Relaxed crystal structures

Cu3SnO4 (C2/m), relaxed in r2SCAN+rVV10:
{"group": "C2/m", "cell": {"a": 11.898, "b": 3.058, "c": 5.717, "beta": 107.33}, "sites": [["Cu", "2a", 0, 0, 0], ["Cu", "4i", 0.2647, 0, 0.7126], ["Sn", "2d", 0, 0.5, 0.5], ["O", "4i", 0.1065, 0, 0.6804], ["O", "4i", 0.4253, 0, 0.7855]]}

Cu3SnO4 (P-1), relaxed in r2SCAN+rVV10:
{"group": "P-1", "cell": {"a": 6.894, "b": 6.374, "c": 5.336, "alpha": 92.76, "beta": 107.04, "gamma": 61.09}, "sites": [["Cu", "2i", -0.0028, 0.1253, 0.2411], ["Sn", "2i", -0.0008, 0.6356, 0.2539], ["Cu", "2i", 0.4919, 0.8739, 0.7314], ["Cu", "2i", 0.5074, 0.3688, 0.7582], ["O", "2i", 0.1792, 0.0482, 0.6146], ["O", "2i", 0.184, 0.5267, 0.6528], ["O", "2i", 0.1725, 0.7866, 0.1409], ["O", "2i", 0.193, 0.305, 0.1372]]}

Cu3SnO4 (P1), relaxed in r2SCAN+rVV10:
{"group": "P1", "cell": {"a": 4.721, "b": 3.244, "c": 60.045, "alpha": 90.53, "beta": 90.6, "gamma": 90.31}, "sites": [["Sn", "1a", 0, 0, 0], ["Sn", "1a", 0.5113, 0.5085, 0.0388], ["Sn", "1a", 0.0144, 0.0155, 0.0781], ["Sn", "1a", 0.5206, 0.5222, 0.1174], ["Sn", "1a", 0.0254, 0.0291, 0.1567], ["Sn", "1a", 0.5308, 0.5359, 0.196], ["Sn", "1a", 0.0358, 0.0428, 0.2353], ["Sn", "1a", 0.5413, 0.5497, 0.2746], ["Sn", "1a", 0.0461, 0.0566, 0.3139], ["Sn", "1a", 0.5533, 0.564, 0.3533], ["O", "1a", 0.8356, 0.5049, 0.0166], ["O", "1a", 0.3312, 0.0053, 0.0221], ["O", "1a", 0.6973, 0.012, 0.0546], ["O", "1a", 0.2005, 0.5132, 0.0622], ["O", "1a", 0.8264, 0.5175, 0.0935], ["O", "1a", 0.3274, 0.019, 0.1018], ["O", "1a", 0.7152, 0.0255, 0.1326], ["O", "1a", 0.2158, 0.527, 0.1412], ["O", "1a", 0.8337, 0.5311, 0.1718], ["O", "1a", 0.3357, 0.0327, 0.1806], ["O", "1a", 0.727, 0.0392, 0.2111], ["O", "1a", 0.2273, 0.5407, 0.22], ["O", "1a", 0.8434, 0.5448, 0.2504], ["O", "1a", 0.3453, 0.0464, 0.2593], ["O", "1a", 0.7384, 0.0529, 0.2897], ["O", "1a", 0.2394, 0.5545, 0.2987], ["O", "1a", 0.8515, 0.5589, 0.3289], ["O", "1a", 0.3492, 0.0598, 0.3384], ["O", "1a", 0.7431, 0.0717, 0.3691], ["O", "1a", 0.2677, 0.5645, 0.38], ["O", "1a", 0.883, -0.1858, 0.4147], ["O", "1a", 0.4022, 0.3539, 0.4539], ["O", "1a", 0.907, -0.1389, 0.4929], ["O", "1a", 0.4124, 0.3684, 0.5316], ["O", "1a", 0.9175, -0.1245, 0.5707], ["O", "1a", 0.4227, 0.3823, 0.6094], ["O", "1a", 0.9278, -0.1108, 0.6485], ["O", "1a", 0.4328, 0.3955, 0.6872], ["O", "1a", 0.9369, -0.0955, 0.7263], ["O", "1a", 0.436, 0.3994, 0.7647], ["O", "1a", 0.3987, 0.5064, 0.8077], ["O", "1a", 0.8992, -0.0139, 0.8056], ["O", "1a", 0.3447, 0.392, 0.8498], ["O", "1a", 0.8455, 0.8965, 0.8493], ["O", "1a", 0.2957, 0.5073, 0.8926], ["O", "1a", 0.7948, 0.0076, 0.8925], ["O", "1a", 0.2457, 0.4165, 0.9359], ["O", "1a", 0.7374, 0.8876, 0.9351], ["O", "1a", 0.6883, 0.06, 0.9767], ["O", "1a", 0.1702, 0.5131, 0.9808], ["Cu", "1a", 0.5373, 0.6264, 0.4024], ["Cu", "1a", 1.0627, 0.1128, 0.3905], ["Cu", "1a", 0.662, 0.0962, 0.4353], ["Cu", "1a", 1.1448, 0.5901, 0.4341], ["Cu", "1a", 0.6522, 0.6083, 0.4735], ["Cu", "1a", 1.1519, 0.1062, 0.4731], ["Cu", "1a", 0.6606, 0.1148, 0.5123], ["Cu", "1a", 1.1604, 0.6146, 0.5122], ["Cu", "1a", 0.6647, 0.6219, 0.5512], ["Cu", "1a", 1.1646, 0.122, 0.5511], ["Cu", "1a", 0.6702, 0.1287, 0.5901], ["Cu", "1a", 1.1702, 0.629, 0.59], ["Cu", "1a", 0.6753, 0.6355, 0.629], ["Cu", "1a", 1.1752, 0.136, 0.6289], ["Cu", "1a", 0.6803, 0.142, 0.6679], ["Cu", "1a", 1.1804, 0.6429, 0.6679], ["Cu", "1a", 0.6858, 0.6492, 0.7067], ["Cu", "1a", 1.1838, 0.1505, 0.7067], ["Cu", "1a", 0.6877, 0.1509, 0.7458], ["Cu", "1a", 1.1886, 0.6579, 0.7457], ["Cu", "1a", 0.6753, 0.6969, 0.7853], ["Cu", "1a", 1.1518, 0.1955, 0.7849], ["Cu", "1a", 0.622, 0.1955, 0.8279], ["Cu", "1a", 1.121, 0.6948, 0.8282], ["Cu", "1a", 0.5721, 0.6999, 0.871], ["Cu", "1a", 1.0687, 0.201, 0.8711], ["Cu", "1a", 0.5168, 0.2008, 0.9142], ["Cu", "1a", 1.0203, 0.7089, 0.9139], ["Cu", "1a", 0.4753, 0.6864, 0.9589], ["Cu", "1a", 0.9528, 0.2423, 0.9552]]}

Cu3SnO4 (Pnnm), relaxed in r2SCAN+rVV10:
{"group": "Pnnm", "cell": {"a": 11.395, "b": 5.648, "c": 3.068}, "sites": [["Cu", "2a", 0, 0, 0], ["Sn", "2d", 0, 0.5, 0.5], ["Cu", "4g", 0.2634, 0.6409, 0], ["O", "4g", 0.1036, 0.6204, 0], ["O", "4g", 0.4229, 0.6667, 0]]}

Cu3SnO4 (P21/c), relaxed in r2SCAN+rVV10:
{"group": "P2_1/n", "cell": {"a": 3.161, "b": 4.783, "c": 24.44, "beta": 89.6}, "sites": [["Cu", "2a", 0, 0, 0], ["Cu", "2d", 0.5, 0.5, 0], ["Cu", "4e", 0.0385, 0.3916, 0.9194], ["Cu", "4e", 0.5247, 0.9064, 0.8911], ["Sn", "4e", -0.0025, 0.3954, 0.7987], ["O", "4e", 0.4983, 0.5881, 0.8374], ["O", "4e", -0.0107, 0.1176, 0.8664], ["O", "4e", 0.2069, 0.7323, 0.9508], ["O", "4e", 0.4986, 0.1835, 0.7635]]}

Cu2O (Pn-3m), no spin, relaxed in r2SCAN+rVV10:
{"group": "Pn-3m", "origin": 1, "cell": {"a": 4.229}, "sites": [["O", "2a", 0, 0, 0], ["Cu", "4b", 0.25, 0.25, 0.25]]}
